Relaxed structures: Cu7In3 with Ni on 6 of 28 Cu sites and Ga on 2 of 12 In sites

The cell and atoms relaxed within their starting symmetry. The learned potential PET-MAD chose the sites of any additives.

The crystal (Cu22Ga2In10Ni6), relaxed in r2SCAN:
{"group": "P-1", "cell": {"a": 6.592, "b": 8.976, "c": 9.882, "alpha": 107.09, "beta": 97.77, "gamma": 90.77}, "sites": [["Cu", "2i", 0.0219, 0.9822, 0.7481], ["Cu", "2i", 0.0718, 0.7654, 0.0893], ["Cu", "2i", 0.1491, 0.2433, 0.7128], ["Cu", "2i", 0.1584, 0.5343, 0.6953], ["Cu", "2i", 0.1586, 0.5766, 0.2329], ["Cu", "2i", 0.2499, 0.8594, 0.3448], ["Cu", "2i", 0.2844, 0.1578, 0.4328], ["Cu", "2i", 0.3017, 0.1466, 0.9389], ["Cu", "2i", 0.3366, 0.0016, 0.1647], ["Cu", "2i", 0.452, 0.6936, 0.644], ["Cu", "2i", 0.4563, 0.7103, 0.1533], ["Ga", "2i", 0.4839, 0.3825, 0.6211], ["In", "2i", 0.0651, 0.7111, 0.5171], ["In", "2i", 0.152, 0.2679, 0.1865], ["In", "2i", 0.22, 0.4746, 0.9507], ["In", "2i", 0.3175, 0.8315, 0.8965], ["In", "2i", 0.3736, 0.0025, 0.635], ["Ni", "1a", 0, 0, 0], ["Ni", "1b", 0, 0, 0.5], ["Ni", "2i", 0.2513, 0.4571, 0.4415], ["Ni", "2i", 0.4792, 0.4194, 0.1488]]}
